Relaxed structures: Imma Zn2SnO4(001) [spinel (100)] on P-4m2 InGaP2(100) [zincblende (110)]

2 cells of Zn2SnO4(001) on 3 of InGaP2(100), with [100] along [001]; the film is strained by −4.2% and −4.6% in the plane and +5.3% along its normal. The learned potential PET-MAD placed the film on the substrate, for up to three pairs of terminations. DFT then relaxed up to 6 Å on each side of the interface, with the rest of the substrate held and the rest of the film rigid, and the same atoms of each slab alone.

The strained slab of Imma Zn2SnO4(001) [spinel (100)] alone (96 O, 24 Sn and 48 Zn atoms), relaxed in r2SCAN+rVV10:
168
Lattice="0 5.7092 0 -11.954 0 0 0 0 40.32" pbc="T T F"
O -6.155 1.63 7.377
O -0.178 1.629 7.376
O -6.155 4.33 7.377
O -0.178 4.33 7.376
O -9.144 1.635 7.47
O -3.166 1.635 7.471
O -9.144 4.325 7.473
O -3.166 4.325 7.471
Sn -10.638 2.979 7.602
Sn -7.649 2.979 7.602
Sn -4.661 2.98 7.602
Sn -1.672 2.98 7.602
Zn -6.155 0.125 8.705
Zn -0.178 0.125 8.705
O -10.577 2.982 9.617
O -7.71 2.982 9.617
O -4.6 2.978 9.617
O -1.733 2.978 9.617
Zn -9.144 1.534 9.746
Zn -3.167 1.525 9.737
Zn -9.144 4.436 9.735
Zn -3.167 4.428 9.744
O -10.599 0.128 9.955
O -7.689 0.128 9.955
O -4.622 0.123 9.955
O -1.712 0.123 9.955
Zn -6.155 2.98 10.771
Zn -0.178 2.98 10.771
Sn -10.638 0.125 12.023
Sn -7.65 0.125 12.023
Sn -4.661 0.127 12.023
Sn -1.673 0.126 12.023
O -9.144 1.53 11.972
O -3.167 1.53 11.971
O -9.144 4.431 11.97
O -3.167 4.431 11.971
O -6.156 1.526 12.093
O -0.178 1.526 12.093
O -6.155 4.434 12.093
O -0.178 4.434 12.093
Zn -9.143 2.982 13.337
Zn -3.166 2.982 13.337
O -10.7 0.125 14.078
O -7.588 0.123 14.078
O -4.723 0.125 14.078
O -1.611 0.123 14.078
Zn -6.156 1.55 14.301
Zn -0.179 1.55 14.301
Zn -6.155 4.405 14.297
Zn -0.178 4.405 14.297
O -10.699 2.978 14.517
O -7.589 2.977 14.517
O -4.722 2.978 14.517
O -1.612 2.977 14.517
Zn -9.145 0.127 15.258
Zn -3.168 0.127 15.258
O -6.158 1.574 16.535
O -0.181 1.574 16.535
O -6.153 4.388 16.534
O -0.176 4.388 16.534
O -9.145 1.573 16.618
O -3.168 1.573 16.618
Sn -10.638 2.981 16.577
Sn -7.65 2.982 16.576
Sn -4.661 2.981 16.577
Sn -1.673 2.982 16.576
O -9.143 4.388 16.619
O -3.166 4.388 16.619
Zn -6.155 0.127 17.895
Zn -0.178 0.127 17.895
O -10.577 2.978 18.636
O -7.711 2.979 18.636
O -4.6 2.978 18.636
O -1.734 2.979 18.636
Zn -9.143 1.551 18.854
Zn -3.166 1.551 18.854
Zn -9.144 4.405 18.859
Zn -3.167 4.405 18.859
O -10.578 0.123 19.075
O -7.711 0.123 19.075
O -4.601 0.123 19.075
O -1.734 0.123 19.075
Zn -6.156 2.982 19.816
Zn -0.179 2.982 19.816
Sn -10.639 0.128 21.133
Sn -7.65 0.126 21.134
Sn -4.662 0.128 21.133
Sn -1.673 0.126 21.134
O -9.142 1.533 21.092
O -3.165 1.533 21.092
O -9.147 4.428 21.093
O -3.17 4.428 21.093
O -6.155 1.534 21.177
O -0.178 1.534 21.177
O -6.157 4.428 21.175
O -0.18 4.428 21.175
Zn -9.143 2.982 22.452
Zn -3.166 2.982 22.452
O -10.7 0.125 23.193
O -7.588 0.123 23.193
O -4.723 0.125 23.193
O -1.611 0.123 23.193
Zn -6.156 1.55 23.416
Zn -0.179 1.55 23.416
Zn -6.155 4.405 23.412
Zn -0.178 4.405 23.412
O -10.699 2.978 23.632
O -7.589 2.977 23.633
O -4.722 2.978 23.632
O -1.612 2.977 23.633
Zn -9.145 0.127 24.373
Zn -3.168 0.127 24.373
O -6.153 4.388 25.649
O -0.176 4.388 25.649
O -9.145 1.573 25.733
O -6.158 1.574 25.651
O -3.168 1.573 25.733
O -0.181 1.574 25.651
Sn -10.638 2.981 25.692
Sn -7.65 2.982 25.691
Sn -4.661 2.981 25.692
Sn -1.673 2.982 25.691
O -9.143 4.388 25.735
O -3.166 4.388 25.735
Zn -6.155 0.127 27.01
Zn -0.178 0.127 27.01
O -10.577 2.978 27.751
O -7.711 2.979 27.751
O -4.6 2.978 27.751
O -1.734 2.979 27.751
Zn -9.143 1.551 27.97
Zn -3.166 1.551 27.97
Zn -9.144 4.405 27.974
Zn -3.167 4.405 27.974
O -10.577 0.132 28.176
O -7.71 0.115 28.182
O -4.6 0.132 28.176
O -1.732 0.115 28.182
Zn -6.157 2.975 28.915
Zn -0.18 2.975 28.915
Sn -7.649 0.085 30.245
Sn -1.672 0.085 30.245
Sn -10.655 0.15 30.23
Sn -4.678 0.15 30.23
O -9.127 1.526 30.18
O -3.15 1.526 30.18
O -9.171 4.433 30.247
O -3.194 4.433 30.247
O -6.19 1.53 30.259
O -0.213 1.53 30.259
O -6.133 4.417 30.287
O -0.155 4.417 30.287
Zn -9.048 2.741 31.684
Zn -3.071 2.741 31.684
O -7.611 0.045 32.344
O -1.634 0.045 32.344
O -10.772 0.378 32.301
O -4.795 0.378 32.301
Zn -6.103 4.3 32.467
Zn -0.126 4.3 32.467
Zn -6.198 1.612 32.573
Zn -0.221 1.612 32.573
O -7.444 2.953 32.752
O -1.467 2.953 32.752
O -10.366 3.455 32.911
O -4.389 3.455 32.911
Zn -9.231 4.975 32.953
Zn -3.254 4.975 32.953
